Relaxed structures from a DFT study of SiH2(NHtBu)2 adsorbed on α-cristobalite SiO2(101) with 4.9 single silanols per nm²

They can include metastable forms and reference structures, such as a clean host or a free molecule. Learned potentials proposed many of the starting structures, and made any amorphous part.

A slab (C8H38N2O64Si33), relaxed in r2SCAN+rVV10 with the first 40 atoms held:
145
Lattice="12.8567 0 0 -2.0524 12.6918 0 0 0 32" pbc="T T F"
H 7.08 2.814 5
H 3.353 5.987 5
H -0.375 9.16 5
H 8.755 12.333 5
H 1.73 0.184 5.474
H 10.859 3.357 5.474
H 7.132 6.53 5.474
H 3.405 9.703 5.474
O 5.86 1.102 6.332
O 2.133 4.275 6.332
O 11.262 7.448 6.332
O 7.535 10.621 6.332
Si 6.589 2.542 6.355
Si 2.862 5.715 6.355
Si -0.866 8.888 6.355
Si 8.264 12.061 6.355
Si 2.254 0.294 6.843
O 9.267 0.518 6.773
Si 11.383 3.467 6.843
O 5.539 3.691 6.773
Si 7.656 6.64 6.843
O 1.812 6.864 6.773
Si 3.929 9.813 6.843
O 10.941 10.037 6.773
O 0 2.816 6.898
O 9.129 5.989 6.898
O 5.402 9.162 6.898
O 1.675 12.335 6.898
Si 5.232 0.017 7.345
O 2.383 1.84 7.29
Si 1.505 3.19 7.345
O 11.512 5.013 7.29
Si 10.634 6.363 7.345
O 7.785 8.186 7.29
Si 6.907 9.536 7.345
O 4.058 11.358 7.29
O 7.806 2.577 7.414
O 4.078 5.75 7.414
O 0.351 8.923 7.414
O 9.48 12.096 7.414
Si 9.101 1.721 7.85
Si 5.374 4.892 7.848
O 10.41 2.669 7.866
O 6.681 5.843 7.864
Si 1.652 8.066 7.852
O 2.954 9.021 7.863
Si 10.778 11.24 7.858
O -0.772 12.189 7.864
O 5.25 0.65 8.829
O 1.568 3.801 8.832
O 10.674 6.956 8.849
O 6.946 10.174 8.825
O 8.861 1.166 9.346
O 5.13 4.326 9.337
O 1.47 7.503 9.354
O 10.574 10.704 9.372
O 0.095 2.131 10.234
O 5.52 8.454 10.202
O 1.745 11.66 10.23
Si 4.585 0.385 10.27
Si 0.9 3.536 10.27
O 9.207 5.293 10.273
Si 10.025 6.688 10.301
Si 6.279 9.883 10.258
O 3.568 1.584 10.63
O -0.11 4.762 10.565
O 9.024 7.914 10.631
O 5.231 11.058 10.607
Si 9.353 1.329 10.876
Si 5.649 4.499 10.858
Si 1.946 7.703 10.89
Si 11.038 10.891 10.914
O 10.829 0.7 11.032
O 7.111 3.839 10.994
O 3.425 7.104 11.127
O -0.344 10.28 11.133
O 9.465 2.875 11.341
O 5.798 6.056 11.271
O 2.034 9.264 11.296
O 5.748 0.365 11.394
Si 12.347 1.145 11.373
O 2.031 3.537 11.424
Si 8.622 4.258 11.382
O 11.174 6.667 11.446
Si 4.98 7.443 11.356
O 7.434 9.892 11.392
Si 1.203 10.645 11.377
O -1.734 12.441 11.37
Si -0.319 5.845 11.749
Si 5.011 12.19 11.746
O 8.333 0.493 11.816
Si 3.376 2.704 11.793
O 4.615 3.741 11.833
O 0.903 6.901 11.826
Si 8.761 9.041 11.759
O 10.008 10.066 11.856
O 12.486 1.96 12.762
O 8.712 5.01 12.813
O 5.211 8.162 12.807
O 1.381 11.353 12.837
H -0.136 4.126 13.114
H 6.118 8.12 13.143
O 3.26 2.011 13.248
O -0.463 5.038 13.159
O 8.431 8.309 13.181
H 4.95 10.533 13.241
H 2.285 11.412 13.173
O 4.71 11.465 13.175
H 2.988 1.087 13.27
H 8.731 7.394 13.261
H 8.539 12.085 13.403
H 12.074 1.633 13.62
H 9.053 4.552 13.617
H 9.193 1.784 13.818
H -1.823 12.236 13.999
H 10.848 4.14 14.268
C 8.358 11.831 14.45
H 8.438 10.747 14.553
H 10.743 6.458 14.723
H 7.329 12.113 14.692
N 10.156 3.894 14.977
C 10.782 12.035 15.04
Si 9.852 2.193 15.067
N 11.361 1.294 15.152
H 10.872 10.96 15.206
H 9.047 6.364 15.251
C 9.367 12.508 15.373
C 10.086 6.255 15.571
H -1.339 12.538 15.674
H 12.04 1.747 15.758
H -0.376 4.94 15.903
C 10.322 4.845 16.114
H 8.941 1.924 16.204
H 10.282 7.001 16.343
C 11.74 4.742 16.681
H 8.289 4.526 16.795
C 9.046 12.18 16.832
H 9.102 11.103 17.003
H 11.919 3.744 17.092
H 8.042 12.515 17.098
C 9.3 4.55 17.205
H 11.89 5.463 17.487
H 9.76 12.665 17.503
H 9.493 3.597 17.7
H 9.345 5.334 17.962

A slab (C8H38N2O64Si33), relaxed in r2SCAN+rVV10 with the first 40 atoms held:
145
Lattice="12.8567 0 0 -2.0524 12.6918 0 0 0 32" pbc="T T F"
H 7.08 2.814 5
H 3.353 5.987 5
H -0.375 9.16 5
H 8.755 12.333 5
H 1.73 0.184 5.474
H 10.859 3.357 5.474
H 7.132 6.53 5.474
H 3.405 9.703 5.474
O 5.86 1.102 6.332
O 2.133 4.275 6.332
O 11.262 7.448 6.332
O 7.535 10.621 6.332
Si 6.589 2.542 6.355
Si 2.862 5.715 6.355
Si -0.866 8.888 6.355
Si 8.264 12.061 6.355
Si 2.254 0.294 6.843
O 9.267 0.518 6.773
Si 11.383 3.467 6.843
O 5.539 3.691 6.773
Si 7.656 6.64 6.843
O 1.812 6.864 6.773
Si 3.929 9.813 6.843
O 10.941 10.037 6.773
O 0 2.816 6.898
O 9.129 5.989 6.898
O 5.402 9.162 6.898
O 1.675 12.335 6.898
Si 5.232 0.017 7.345
O 2.383 1.84 7.29
Si 1.505 3.19 7.345
O 11.512 5.013 7.29
Si 10.634 6.363 7.345
O 7.785 8.186 7.29
Si 6.907 9.536 7.345
O 4.058 11.358 7.29
O 7.806 2.577 7.414
O 4.078 5.75 7.414
O 0.351 8.923 7.414
O 9.48 12.096 7.414
Si 5.377 4.894 7.849
Si 1.65 8.065 7.85
Si 9.104 1.72 7.852
O 10.41 2.67 7.865
O 6.681 5.846 7.862
O 2.952 9.022 7.862
Si 10.78 11.237 7.853
O -0.775 12.194 7.863
O 5.236 0.64 8.837
O 1.515 3.779 8.848
O 10.689 7.005 8.82
O 6.955 10.172 8.824
O 1.481 7.474 9.344
O 8.891 1.173 9.361
O 5.179 4.337 9.353
O 10.595 10.658 9.35
O 9.222 5.309 10.188
Si 10.004 6.732 10.244
O 5.432 8.537 10.213
Si 4.583 0.43 10.297
Si 0.892 3.559 10.317
Si 6.265 9.927 10.252
O 1.709 11.725 10.311
O 0.116 2.138 10.392
O -0.146 4.755 10.639
O 8.941 7.901 10.572
O 5.26 11.142 10.584
O 3.588 1.646 10.657
Si 8.982 1.69 10.893
Si 5.268 4.891 10.873
Si 1.516 8.032 10.867
O 0.66 9.393 10.946
Si 10.637 11.164 10.891
O 4.417 6.252 11.035
O 9.778 12.524 11.03
O 8.159 3.068 11.094
O 10.49 2.012 11.349
Si 8.272 4.658 11.336
O 6.783 5.264 11.284
O 5.768 0.416 11.401
Si 11.986 1.391 11.442
O 2.07 3.619 11.422
O 11.142 6.739 11.39
Si 4.518 7.827 11.358
O 3.013 8.401 11.353
O 7.408 9.892 11.396
Si 0.782 10.941 11.393
O -0.728 11.514 11.391
Si 8.719 9.002 11.739
Si 3.395 2.768 11.816
Si -0.387 5.891 11.768
O 0.877 6.898 11.827
O 9.997 9.989 11.808
Si 5.022 12.23 11.757
O 8.352 0.539 11.853
O 4.677 3.756 11.853
O 8.839 5.14 12.788
O 5.131 8.222 12.817
O 12.565 1.635 12.936
O 1.359 11.159 12.889
H 6.071 8.066 12.985
H 2.309 11.215 13.039
H 9.73 4.878 13.06
O 8.379 8.243 13.137
O -0.719 5.213 13.206
H 8.681 7.329 13.227
H 4.984 10.539 13.236
O 4.73 11.469 13.164
O 3.271 2.127 13.293
H 2.507 1.569 13.466
H -0.253 4.409 13.453
H 8.396 11.369 13.565
H 11.904 1.425 13.653
H 7.751 2.669 13.74
H 9.813 0.884 13.883
H 6.07 2.288 14.093
H 10.05 11.731 14.083
H 10.14 3.459 14.236
C 9.059 11.435 14.433
C 7.09 2.202 14.474
H 7.337 1.142 14.554
N 10.405 1.045 14.697
H 9.133 10.441 14.876
H 7.458 4.862 14.964
H 6.447 11.816 15.138
H 5.776 4.458 15.345
Si 10.045 2.585 15.431
C 8.504 12.447 15.429
C 6.81 4.365 15.687
C 7.205 2.892 15.829
C 7.155 11.956 15.959
H 12.483 0.355 16.223
N 8.596 2.785 16.311
H 11.125 2.921 16.387
H 5.242 2.275 16.509
H 7.272 10.999 16.472
H 6.899 4.881 16.647
C 9.483 12.638 16.581
H 6.728 12.678 16.656
C 6.282 2.202 16.833
H 6.542 1.146 16.93
H 9.681 11.676 17.057
H 11.135 0.619 17.342
H 8.698 3.123 17.258
H 6.365 2.669 17.818

A slab (C8H38N2O64Si33), relaxed in r2SCAN+rVV10 with the first 40 atoms held:
145
Lattice="12.8567 0 0 -2.0524 12.6918 0 0 0 32" pbc="T T F"
H 7.08 2.814 5
H 3.353 5.987 5
H -0.375 9.16 5
H 8.755 12.333 5
H 1.73 0.184 5.474
H 10.859 3.357 5.474
H 7.132 6.53 5.474
H 3.405 9.703 5.474
O 5.86 1.102 6.332
O 2.133 4.275 6.332
O 11.262 7.448 6.332
O 7.535 10.621 6.332
Si 6.589 2.542 6.355
Si 2.862 5.715 6.355
Si -0.866 8.888 6.355
Si 8.264 12.061 6.355
Si 2.254 0.294 6.843
O 9.267 0.518 6.773
Si 11.383 3.467 6.843
O 5.539 3.691 6.773
Si 7.656 6.64 6.843
O 1.812 6.864 6.773
Si 3.929 9.813 6.843
O 10.941 10.037 6.773
O 0 2.816 6.898
O 9.129 5.989 6.898
O 5.402 9.162 6.898
O 1.675 12.335 6.898
Si 5.232 0.017 7.345
O 2.383 1.84 7.29
Si 1.505 3.19 7.345
O 11.512 5.013 7.29
Si 10.634 6.363 7.345
O 7.785 8.186 7.29
Si 6.907 9.536 7.345
O 4.058 11.358 7.29
O 7.806 2.577 7.414
O 4.078 5.75 7.414
O 0.351 8.923 7.414
O 9.48 12.096 7.414
Si 5.376 4.892 7.848
Si 9.105 1.718 7.853
O 10.406 2.675 7.864
O 6.68 5.846 7.864
Si 1.654 8.066 7.851
O 2.953 9.024 7.862
Si 10.78 11.236 7.85
O -0.776 12.194 7.864
O 5.265 0.671 8.816
O 1.5 3.843 8.822
O 10.645 6.968 8.841
O 6.928 10.179 8.826
O 5.158 4.308 9.334
O 10.594 10.643 9.342
O 8.922 1.136 9.351
O 1.488 7.5 9.352
Si 4.57 0.427 10.244
O 0.014 2.224 10.241
O 1.732 11.705 10.205
Si 0.826 3.631 10.271
Si 9.998 6.772 10.305
O 5.513 8.509 10.264
Si 6.274 9.937 10.276
O 9.162 5.388 10.356
O 3.548 1.629 10.568
O -0.158 4.855 10.633
O 9.012 8.019 10.603
O 5.248 11.141 10.614
Si 9.383 1.36 10.887
Si 5.653 4.499 10.862
Si 1.971 7.735 10.882
Si 11.077 10.89 10.869
O 7.113 3.848 11.064
O 3.437 7.117 11.143
O -0.312 10.278 11.132
O 10.849 0.736 11.159
O 5.798 6.062 11.247
O 2.091 9.308 11.237
O -1.66 12.468 11.179
Si 12.4 1.138 11.348
O 9.498 2.92 11.267
O 5.724 0.44 11.38
O 1.997 3.602 11.385
Si 8.635 4.284 11.42
O 11.157 6.798 11.429
Si 4.99 7.454 11.388
O 7.435 9.979 11.405
Si 1.235 10.668 11.355
Si 3.317 2.74 11.726
Si 4.995 12.278 11.739
O 8.312 0.593 11.837
O 4.584 3.739 11.812
Si -0.347 5.978 11.8
O 0.911 6.989 11.834
Si 8.767 9.129 11.756
O 10.023 10.145 11.848
O -0.219 1.755 12.835
O 1.458 11.375 12.809
O 8.825 4.89 12.907
O 5.235 8.102 12.862
H 0.69 1.961 13.096
O 2.993 1.995 13.138
H 3.271 1.076 13.23
H 6.15 8.084 13.176
O 8.431 8.4 13.176
H 2.357 11.318 13.161
O 4.626 11.592 13.172
O -0.438 5.338 13.276
H 8.882 7.57 13.364
H 5.107 10.798 13.427
H 11.645 4.821 13.521
H 8.173 11.957 13.517
H 8.708 4.213 13.645
H 6.342 4.26 13.832
H 6.026 2.521 13.876
H 8.301 2.133 14.188
H 11.521 1.421 14.382
C 6.118 3.421 14.491
C 7.767 11.864 14.527
H 10.505 12.01 14.537
H 6.77 12.308 14.531
N 8.475 2.914 14.818
H 7.681 10.8 14.766
H 5.15 3.605 14.959
H 10.908 3.83 15.145
N 10.881 1.305 15.161
C 7.213 3.254 15.538
C 10.053 11.933 15.529
C 8.669 12.584 15.536
Si 10.044 2.71 15.603
H 7.704 5.363 15.578
H 9.984 10.873 15.782
H 6.705 1.195 15.987
H 10.711 12.426 16.246
C 7.416 4.575 16.278
C 6.821 2.145 16.516
H 6.488 4.875 16.766
C 8.056 12.488 16.928
H 9.112 0.245 16.952
H 5.871 2.377 17.002
H 8.187 4.491 17.045
H 9.84 2.83 17.066
H 7.954 11.442 17.222
H 7.576 2.019 17.294
H 10.733 0.305 17.664

A slab (C8H38N2O64Si33), relaxed in r2SCAN+rVV10 with the first 40 atoms held:
145
Lattice="12.8567 0 0 -2.0524 12.6918 0 0 0 32" pbc="T T F"
H 7.08 2.814 5
H 3.353 5.987 5
H -0.375 9.16 5
H 8.755 12.333 5
H 1.73 0.184 5.474
H 10.859 3.357 5.474
H 7.132 6.53 5.474
H 3.405 9.703 5.474
O 5.86 1.102 6.332
O 2.133 4.275 6.332
O 11.262 7.448 6.332
O 7.535 10.621 6.332
Si 6.589 2.542 6.355
Si 2.862 5.715 6.355
Si -0.866 8.888 6.355
Si 8.264 12.061 6.355
Si 2.254 0.294 6.843
O 9.267 0.518 6.773
Si 11.383 3.467 6.843
O 5.539 3.691 6.773
Si 7.656 6.64 6.843
O 1.812 6.864 6.773
Si 3.929 9.813 6.843
O 10.941 10.037 6.773
O 0 2.816 6.898
O 9.129 5.989 6.898
O 5.402 9.162 6.898
O 1.675 12.335 6.898
Si 5.232 0.017 7.345
O 2.383 1.84 7.29
Si 1.505 3.19 7.345
O 11.512 5.013 7.29
Si 10.634 6.363 7.345
O 7.785 8.186 7.29
Si 6.907 9.536 7.345
O 4.058 11.358 7.29
O 7.806 2.577 7.414
O 4.078 5.75 7.414
O 0.351 8.923 7.414
O 9.48 12.096 7.414
Si 9.107 1.723 7.847
Si 5.372 4.89 7.848
O 10.409 2.675 7.864
O 6.679 5.841 7.866
Si 1.651 8.065 7.852
O 2.954 9.02 7.864
Si 10.781 11.238 7.855
O -0.774 12.194 7.864
O 5.27 0.668 8.815
O 1.537 3.831 8.825
O 10.677 6.98 8.834
O 6.897 10.155 8.841
O 8.923 1.156 9.347
O 5.125 4.295 9.328
O 1.464 7.492 9.35
O 10.599 10.679 9.362
O 0.11 2.154 10.244
O 1.79 11.647 10.2
Si 4.611 0.38 10.25
Si 0.889 3.575 10.274
O 9.202 5.345 10.264
Si 10.03 6.737 10.289
O 5.545 8.454 10.32
Si 6.282 9.895 10.313
O 3.563 1.558 10.598
O -0.132 4.77 10.63
O 9.035 7.967 10.613
O 5.236 11.065 10.7
Si 5.656 4.456 10.846
Si 9.408 1.368 10.874
Si 1.964 7.684 10.88
Si 11.093 10.877 10.894
O 7.13 3.817 10.973
O 10.881 0.758 11.114
O 3.426 7.042 11.093
O -0.287 10.27 11.119
O 9.503 2.926 11.295
O 5.791 6.006 11.264
O 2.094 9.248 11.267
O -1.652 12.44 11.293
O 5.773 0.402 11.368
Si 12.423 1.127 11.376
O 2.057 3.569 11.394
Si 8.63 4.291 11.351
O 11.182 6.723 11.421
Si 4.969 7.391 11.406
O 7.476 9.94 11.406
Si 1.266 10.627 11.351
Si 3.36 2.681 11.747
O 8.379 0.548 11.81
O 4.647 3.657 11.832
Si -0.33 5.893 11.789
O 0.908 6.93 11.836
Si 8.798 9.079 11.765
Si 5.043 12.251 11.787
O 10.056 10.092 11.856
O -0.265 1.819 12.847
O 8.736 5.046 12.782
O 1.495 11.344 12.805
O 5.106 7.978 12.911
H 3.28 1.008 13.215
H 0.641 1.875 13.178
O 3.041 1.942 13.167
H -0.677 4.25 13.241
O -0.458 5.188 13.241
H 5.985 8.242 13.204
O 8.494 8.341 13.185
H 2.384 11.248 13.172
H 8.797 7.426 13.252
O 4.795 11.644 13.265
H 7.131 2.242 13.471
H 8.566 4.567 13.628
H 9.579 2.005 13.88
H 5.167 12.198 14.001
H 5.907 4.404 14.225
H 7.328 11.309 14.159
H 10.449 0.013 14.353
Si 8.225 2.107 14.45
C 7.873 11.912 14.887
H 7.473 6.227 14.971
N 7.919 0.6 15.28
H 5.579 3.025 15.278
N 8.283 3.648 15.255
C 5.863 4.081 15.267
H 8.623 11.276 15.362
H 9.17 3.843 15.708
H 5.066 4.64 15.76
H 7.083 0.618 15.857
H 5.646 10.72 15.938
C 6.924 12.471 15.949
C 7.185 4.331 15.984
C 7.483 5.831 15.988
H 8.463 6.033 16.428
H 10.291 1.429 16.467
H 6.733 6.371 16.569
C 6.215 11.318 16.654
C 9.756 0.616 16.965
H 6.941 10.667 17.143
H 6.903 2.741 17.436
C 7.113 3.813 17.422
H 5.528 11.691 17.42
H 10.497 0.003 17.484
H 9.084 1.049 17.709
H 8.06 3.979 17.941
H 6.325 4.323 17.982

The free adsorbate (C8H22N2Si), relaxed in r2SCAN+rVV10:
33
C8H22N2Si
Si -0.946 0.022 -1.16
H -2.086 -0.541 -0.391
H -1.284 -0.057 -2.611
C -0.904 3.832 0.214
C -0.324 2.422 0.295
C -0.903 1.696 1.508
C 1.203 2.498 0.425
N -0.701 1.695 -0.924
H -0.641 4.413 1.1
H -0.511 4.36 -0.66
H -1.991 3.793 0.131
H -0.506 0.681 1.58
H -0.638 2.226 2.425
H -1.991 1.64 1.441
H 1.497 3.062 1.313
H 1.635 2.988 -0.45
H 1.621 1.492 0.499
H -0.666 2.27 -1.752
C -0.197 -2.465 1.114
C 0.462 -2.313 -0.26
C -0.259 -3.201 -1.281
C 1.926 -2.732 -0.163
N 0.425 -0.896 -0.668
H 0.333 -1.863 1.854
H -1.237 -2.137 1.086
H -0.179 -3.508 1.435
H -1.311 -2.92 -1.361
H 0.198 -3.094 -2.267
H -0.215 -4.253 -0.99
H 2.457 -2.101 0.553
H 2.418 -2.645 -1.136
H 2.01 -3.769 0.165
H 1.304 -0.595 -1.065
